Relaxed crystal structures

AgNbO4 (Immm), relaxed in r2SCAN:
{"group": "Immm", "cell": {"a": 3.221, "b": 6.535, "c": 7.587}, "sites": [["Ag", "2a", 0, 0, 0], ["Nb", "2c", 0.5, 0.5, 0], ["O", "4g", 0, 0.3048, 0], ["O", "4i", 0, 0, 0.2546]]}

AgNbO4 (P2/c), relaxed in r2SCAN:
{"group": "P2/c", "cell": {"a": 4.925, "b": 5.575, "c": 5.392, "beta": 98.57}, "sites": [["Ag", "2f", 0.5, 0.6676, 0.25], ["Nb", "2e", 0, 0.1866, 0.25], ["O", "4g", 0.7833, 0.903, 0.4159], ["O", "4g", 0.757, 0.4014, 0.3566]]}

AgNbO4 (P-1), relaxed in r2SCAN:
{"group": "P-1", "cell": {"a": 5.359, "b": 5.359, "c": 39.683, "alpha": 89.88, "beta": 89.72, "gamma": 60.01}, "sites": [["Ag", "2i", 0.0062, 0.499, 0.3525], ["Ag", "2i", 0.0109, 0.4981, 0.2373], ["Ag", "2i", 0.3212, 0.8353, 0.7843], ["Ag", "2i", 0.3244, 0.8362, 0.8958], ["Ag", "2i", 0.3338, 0.8332, 0.4893], ["Ag", "2i", 0.3385, 0.8325, 0.374], ["Nb", "2i", 0.0026, 0.4996, 0.4383], ["Nb", "2i", 0.0132, 0.4988, 0.1522], ["Nb", "2i", 0.325, 0.8347, 0.6984], ["Nb", "2i", 0.3302, 0.8338, 0.575], ["Nb", "2i", 0.3422, 0.8318, 0.2882], ["Nb", "2i", 0.3471, 0.8307, 0.1641], ["O", "2i", 0.0009, 0.1055, 0.7332], ["O", "2i", 0.0106, 0.163, 0.0645], ["O", "2i", 0.0181, 0.1026, 0.323], ["O", "2i", 0.0311, 0.8347, 0.9657], ["O", "2i", 0.0483, 0.1778, 0.5965], ["O", "2i", 0.0611, 0.7814, 0.5403], ["O", "2i", 0.0655, 0.173, 0.1862], ["O", "2i", 0.0675, 0.7855, 0.1308], ["O", "2i", 0.2666, 0.5529, 0.5965], ["O", "2i", 0.2794, 0.1565, 0.5403], ["O", "2i", 0.2853, 0.5511, 0.1864], ["O", "2i", 0.3036, 0.1586, 0.1307], ["O", "2i", 0.304, 0.5029, 0.0628], ["O", "2i", 0.3079, 0.1645, 0.9677], ["O", "2i", 0.3122, 0.2297, 0.8137], ["O", "2i", 0.3254, 0.4489, 0.8693], ["O", "2i", 0.3267, 0.2289, 0.4035], ["O", "2i", 0.3456, 0.4369, 0.4597], ["O", "2i", 0.3578, 0.1749, 0.938], ["O", "2i", 0.3618, 0.4932, 0.0331], ["O", "2i", 0.3757, 0.5121, 0.7332], ["O", "2i", 0.3886, 0.1157, 0.677], ["O", "2i", 0.393, 0.5093, 0.323], ["O", "2i", 0.4057, 0.113, 0.2668]]}

AgNbO4 (P1), relaxed in r2SCAN:
{"group": "P1", "cell": {"a": 7.537, "b": 7.504, "c": 7.641, "alpha": 62.61, "beta": 59.25, "gamma": 59.2}, "sites": [["Nb", "1a", 0, 0, 0], ["Nb", "1a", 0.502, -0.0086, 0.0094], ["Nb", "1a", 0.0196, 0.5113, -0.0251], ["Nb", "1a", -0.002, 0.0238, 0.4899], ["Ag", "1a", 0.5032, 0.5307, 0.4658], ["Ag", "1a", -0.0082, 0.5428, 0.4528], ["Ag", "1a", 0.4787, 0.0176, 0.4832], ["Ag", "1a", 0.493, 0.4987, 0.9872], ["O", "1a", 0.9203, 0.3183, 0.3604], ["O", "1a", 0.3227, 0.9302, 0.3371], ["O", "1a", 0.3181, 0.2922, 0.9845], ["O", "1a", 0.3316, 0.9171, 0.9637], ["O", "1a", 0.958, 0.2939, 0.9704], ["O", "1a", 0.9495, 0.933, 0.3331], ["O", "1a", 0.098, 0.655, 0.692], ["O", "1a", 0.7101, 0.0365, 0.7256], ["O", "1a", 0.7126, 0.6845, 0.0831], ["O", "1a", 0.6959, 0.0608, 0.0919], ["O", "1a", 0.087, 0.6792, 0.0715], ["O", "1a", 0.0819, 0.04, 0.7132], ["O", "1a", 0.4596, 0.43, 0.2884], ["O", "1a", 0.3077, 0.3363, 0.4128], ["O", "1a", 0.5455, 0.5803, 0.6785], ["O", "1a", 0.6629, 0.7083, 0.5872]]}

AgNbO4 (P21/c), relaxed in r2SCAN:
{"group": "P2_1/c", "cell": {"a": 5.656, "b": 4.773, "c": 5.417, "beta": 105.69}, "sites": [["Nb", "2a", 0, 0, 0], ["Ag", "2d", 0.5, 0, 0.5], ["O", "4e", 0.1093, 0.3078, 0.2296], ["O", "4e", 0.346, 0.8348, 0.1469]]}

AgNbO4 (Pc), relaxed in r2SCAN:
{"group": "Pc", "cell": {"a": 4.941, "b": 5.454, "c": 5.481, "beta": 92.14}, "sites": [["Ag", "2a", 0, 0.2479, 0], ["Nb", "2a", 0.4943, 0.2605, 0.4802], ["O", "2a", 0.0892, 0.169, 0.4493], ["O", "2a", 0.436, 0.4488, 0.8006], ["O", "2a", 0.549, 0.0416, 0.2326], ["O", "2a", 0.8993, 0.3326, 0.5624]]}

AgNbO4 (Pba2), relaxed in r2SCAN:
{"group": "Pba2", "cell": {"a": 5.263, "b": 5.317, "c": 5.499}, "sites": [["Ag", "2a", 0, 0, 0], ["Nb", "2b", 0, 0.5, 0.4408], ["O", "4c", 0.0959, 0.398, 0.7751], ["O", "4c", 0.2398, 0.2186, 0.3277]]}

AgNbO3 (Fd-3m), relaxed in r2SCAN:
{"group": "Fd-3m", "origin": 2, "cell": {"a": 10.416}, "sites": [["Ag", "16c", 0, 0, 0], ["Nb", "16d", 0.5, 0.5, 0.5], ["O", "48f", 0.4316, 0.125, 0.125]]}

AgNbO4 (P-1), relaxed in r2SCAN:
{"group": "P-1", "cell": {"a": 5.375, "b": 5.375, "c": 7.24, "alpha": 100.51, "beta": 89.09, "gamma": 120.56}, "sites": [["Nb", "2i", 0.3353, 0.6766, 0.0272], ["Ag", "2i", 1.0263, 0.0782, 0.304], ["O", "2i", 1.0149, 0.4324, 0.1558], ["O", "2i", 0.6485, 0.673, 0.1493], ["O", "2i", 0.408, 0.0521, 0.1553], ["O", "2i", 0.3792, 0.4864, 0.4932]]}

AgNbO4 (C2), relaxed in r2SCAN:
{"group": "C2", "cell": {"a": 9.512, "b": 8.382, "c": 25.818, "beta": 91.24}, "sites": [["Ag", "4c", 0.0204, 0, 0.8615], ["Ag", "4c", 0.0207, 0.6261, 0.8616], ["Ag", "4c", 0.0534, 0.1161, 0.5944], ["Ag", "4c", 0.0705, 0.5251, 0.595], ["Ag", "4c", 0.2112, 0.8129, 0.1976], ["Ag", "4c", 0.2493, 0.8133, 0.9188], ["Nb", "2a", 0, 0.0144, 0], ["Nb", "2a", 0, 0.6118, 0], ["Nb", "4c", 0.0498, 0.011, 0.7242], ["Nb", "4c", 0.0506, 0.615, 0.7244], ["Nb", "4c", 0.1957, 0.812, 0.3409], ["Nb", "4c", 0.2013, 0.3135, 0.2172], ["Nb", "4c", 0.2495, 0.8131, 0.0627], ["O", "4c", 0.018, 0.718, 0.4774], ["O", "4c", 0.0315, 0.368, 0.4793], ["O", "4c", 0.0566, 0.6465, 0.3473], ["O", "4c", 0.0591, 0.9812, 0.3472], ["O", "4c", 0.0858, 0.1474, 0.2462], ["O", "4c", 0.0863, 0.4798, 0.2461], ["O", "4c", 0.0907, 0.813, 0.2647], ["O", "4c", 0.1, 0.6438, 0.0687], ["O", "4c", 0.1, 0.9824, 0.0687], ["O", "4c", 0.1287, 0.152, 0.9698], ["O", "4c", 0.1287, 0.4742, 0.9698], ["O", "4c", 0.1285, 0.8131, 0.9859], ["O", "4c", 0.142, 0.9848, 0.7923], ["O", "4c", 0.1427, 0.6411, 0.7924], ["O", "4c", 0.1444, 0.3137, 0.1502], ["O", "4c", 0.1664, 0.3202, 0.3792], ["O", "4c", 0.1683, 0.813, 0.7112], ["O", "4c", 0.1695, 0.4727, 0.6923], ["O", "4c", 0.1705, 0.0706, 0.4675], ["O", "4c", 0.1702, 0.1522, 0.6923], ["O", "4c", 0.1727, 0.0176, 0.5116], ["O", "4c", 0.1825, 0.3131, 0.8719], ["O", "4c", 0.2113, 0.3111, 0.5949], ["O", "4c", 0.2182, 0.8186, 0.6001]]}

AgNbO4 (P21/m), relaxed in r2SCAN:
{"group": "P2_1/m", "cell": {"a": 3.943, "b": 6.639, "c": 6.061, "beta": 107.17}, "sites": [["Ag", "2a", 0, 0, 0], ["Nb", "2e", 0.0898, 0.25, 0.5693], ["O", "2e", 0.227, 0.25, 0.9406], ["O", "2e", 0.5538, 0.25, 0.5883], ["O", "4f", 0.0744, 0.547, 0.6938]]}
